Relaxed surfaces of AlCuF6 (P21/c)

Miller indices refer to the conventional cell with roughly a = 6.9 Å, b = 4.7 Å, c = 5.1 Å, beta = 95.3°. A slab's termination, or an adsorbate's site, needn't be the most stable one. Unless it was free, the lattice is the bulk crystal's, which may come from another functional.

A (011) slab (6 Al, 6 Cu and 36 F atoms), relaxed in r2SCAN+rVV10:
48
Lattice="6.951 0 0 0.4312 6.9447 0 0 0 24.5474" pbc="T T F"
F 4.128 6.312 6.996
F 0.467 3.019 7.118
F 2.958 1.616 8.188
F 1.814 6.415 8.248
F 5.218 2.979 8.26
F 6.689 5.091 8.484
Al 6.959 3.28 8.733
Cu 3.667 6.762 8.663
Cu 3.485 3.253 8.851
F 5.065 0.252 9.045
Al 7.19 6.708 8.964
F 0.204 1.478 9.122
F 3.941 4.999 9.226
F 1.707 3.664 9.259
F 2.718 0.2 10.508
F 6.479 3.49 10.507
F 3.848 2.624 10.56
F 0.556 6.266 10.608
F 2.932 4.833 11.741
F 5.263 6.184 11.76
F 6.269 1.363 11.924
F 1.486 2.63 11.866
Cu 3.26 3.076 12.274
Al 6.735 3.076 12.274
Cu 3.475 6.548 12.274
Al 6.951 6.548 12.274
F 7.202 4.788 12.623
F 5.034 3.522 12.681
F 3.588 1.318 12.806
F 1.688 6.912 12.787
F 6.394 6.83 13.939
F 6.992 2.661 14.041
F 2.671 3.528 13.987
F 3.801 5.951 14.039
F 2.578 1.152 15.322
F 4.813 2.487 15.288
F 6.316 4.673 15.425
F 1.454 5.899 15.503
Al 6.712 6.388 15.583
Cu 3.035 2.898 15.697
Al 6.512 2.871 15.815
Cu 3.284 6.334 15.885
F 6.782 1.061 16.063
F 1.301 3.172 16.288
F 5.137 6.681 16.299
F 3.562 4.535 16.359
F 6.053 3.132 17.429
F 2.823 6.783 17.551

A (010) slab (6 Al, 6 Cu and 36 F atoms), relaxed in r2SCAN+rVV10:
48
Lattice="5.0674 0 0 -0.5915 6.9257 0 0 0 28.8648" pbc="T T F"
F 0.131 0.423 6.945
F 3.409 2.905 7.592
F 4.577 5.108 7.887
Cu 4.776 3.395 8.485
Al 4.393 6.852 8.502
F -0.055 1.699 9.089
F 1.266 3.898 9.225
F 2.897 6.575 9.351
F 0.469 6.543 9.782
F 3.709 4.042 10.14
F 2.401 1.714 10.265
Al 2.471 0.031 10.862
Cu 2.147 3.484 10.878
F 1.895 5.266 11.441
F 0.52 2.98 11.683
F 3.95 0.387 11.804
F 1.381 0.418 12.237
F 3.046 2.996 12.446
F 4.481 5.242 12.642
Al 4.993 0.009 13.242
Cu 4.672 3.471 13.237
F 4.878 1.702 13.84
F 1.208 3.954 14.067
F 2.926 6.546 14.216
F 0.392 6.546 14.647
F 3.742 3.954 14.796
F 2.344 1.702 15.023
Al 2.459 0.009 15.621
Cu 2.139 3.471 15.626
F 1.947 5.242 16.221
F 0.512 2.995 16.417
F 3.915 0.418 16.626
F 1.416 0.387 17.06
F 3.053 2.98 17.18
F 4.429 5.266 17.422
Al 5.005 0.031 18.001
Cu 4.68 3.484 17.985
F -0.133 1.714 18.598
F 1.175 4.041 18.723
F 3.002 6.542 19.081
F 0.363 6.575 19.512
F 3.8 3.898 19.638
F 2.479 1.699 19.774
Cu 2.242 3.395 20.378
Al 1.86 6.852 20.361
F 2.043 5.108 20.976
F 0.875 2.905 21.271
F 2.668 0.423 21.918

A (101) slab (6 Al, 6 Cu and 36 F atoms), relaxed in r2SCAN+rVV10:
48
Lattice="4.7683 0 0 0 8.9437 0 0 0 25.8698" pbc="T T F"
F 0.382 7.185 6.847
F 3.05 1.739 6.854
F 1.242 4.961 7.326
Cu 4.725 5.93 7.923
Al 2.348 1.631 8.311
F 3.258 6.888 8.399
F 0.946 2.578 8.587
F 1.861 0.098 8.851
F 4.152 4.53 8.993
F 3.394 2.226 9.538
F 0.951 6.653 9.618
Cu 2.472 7.573 9.976
Al 0.056 3.263 10.054
F 4.009 8.65 10.374
F 1.503 4.172 10.56
F 0.697 1.833 10.948
F 3.115 6.155 11.002
F 3.878 3.83 11.447
F 1.647 8.344 11.483
Cu 0.086 0.327 11.927
Al 2.451 4.811 11.985
F 3.319 1.304 12.394
F 1.032 5.785 12.493
F 4.234 7.788 12.908
F 1.85 3.429 12.965
F 3.416 5.433 13.38
F 0.934 0.969 13.479
Cu 2.47 1.947 13.946
Al 0.067 6.406 13.889
F 4.031 2.874 14.39
F 1.494 7.388 14.426
F 3.081 0.441 14.926
F 0.731 5.062 14.871
F 3.887 7.045 15.314
F 1.625 2.568 15.499
Al 2.44 7.955 15.819
Cu 0.088 3.644 15.897
F 1.01 0.047 16.335
F 3.335 4.564 16.255
F 1.768 6.687 16.88
F 4.245 2.176 17.023
F 3.33 8.64 17.286
F 0.874 4.328 17.475
Al 4.732 0.643 17.562
Cu 2.341 5.288 17.95
F 3.626 6.257 18.547
F 0.666 0.535 19.019
F 2.766 4.032 19.027

A (011) slab (10 Al, 10 Cu and 60 F atoms), relaxed in r2SCAN+rVV10 with the first 28 atoms held:
80
Lattice="6.951 0 0 0.4312 6.9447 0 0 0 31.4808" pbc="T T F"
F 7.223 4.785 12.588
F 5.034 3.532 12.683
F 3.604 1.313 12.791
F 1.701 6.93 12.752
F 7.008 2.661 14.016
F 2.7 3.495 14.011
F 3.819 5.931 14.003
F 6.463 6.764 13.998
F 2.485 1.167 15.223
F 4.818 2.495 15.262
F 1.486 5.894 15.331
F 6.248 4.64 15.426
Cu 3.044 2.877 15.74
Al 6.52 2.877 15.74
Cu 3.26 6.35 15.74
Al 6.735 6.35 15.74
F 6.792 1.114 16.054
F 5.034 6.805 16.149
F 1.27 3.26 16.219
F 3.604 4.587 16.258
F 3.388 2.26 17.47
F 6.032 3.093 17.465
F 7.008 5.935 17.483
F 2.7 6.769 17.477
F 2.485 4.441 18.689
F 4.818 5.769 18.729
F 1.054 2.223 18.798
F 5.816 0.969 18.893
F 4.122 6.305 6.976
F 0.467 3.024 7.106
F 2.956 1.616 8.178
F 5.216 2.978 8.25
F 1.812 6.409 8.252
F 6.688 5.089 8.49
Cu 3.667 6.759 8.641
Al 6.959 3.278 8.72
Cu 3.484 3.25 8.847
F 5.062 0.252 9.026
Al 7.188 6.707 8.973
F 0.203 1.478 9.11
F 3.942 4.999 9.215
F 1.705 3.661 9.254
F 2.726 0.206 10.489
F 6.471 3.478 10.493
F 3.848 2.631 10.558
F 0.537 6.287 10.621
F 2.931 4.833 11.737
F 5.266 6.181 11.776
F 1.488 2.626 11.858
F 6.255 1.363 11.951
Cu 3.476 6.555 12.238
Cu 3.26 3.076 12.282
Al 6.735 3.079 12.252
Al 6.951 6.549 12.314
Cu 2.828 2.679 19.199
Al 6.304 2.675 19.229
Cu 3.043 6.144 19.243
Al 6.519 6.15 19.167
F 6.785 4.392 19.53
F 4.6 3.129 19.623
F 3.157 0.921 19.744
F 1.254 6.518 19.705
F 2.241 3.123 20.923
F 5.982 6.412 20.86
F 6.568 2.277 20.988
F 3.363 5.549 20.992
F 4.383 2.093 22.227
F 2.147 0.755 22.265
F 5.885 4.277 22.371
F 1.027 5.502 22.455
Al 6.283 5.992 22.508
Cu 2.604 2.504 22.634
Al 6.08 2.476 22.761
Cu 2.853 5.94 22.839
F 6.352 0.665 22.99
F 0.872 2.776 23.231
F 4.708 6.29 23.229
F 3.133 4.139 23.303
F 5.622 2.73 24.375
F 2.398 6.394 24.505
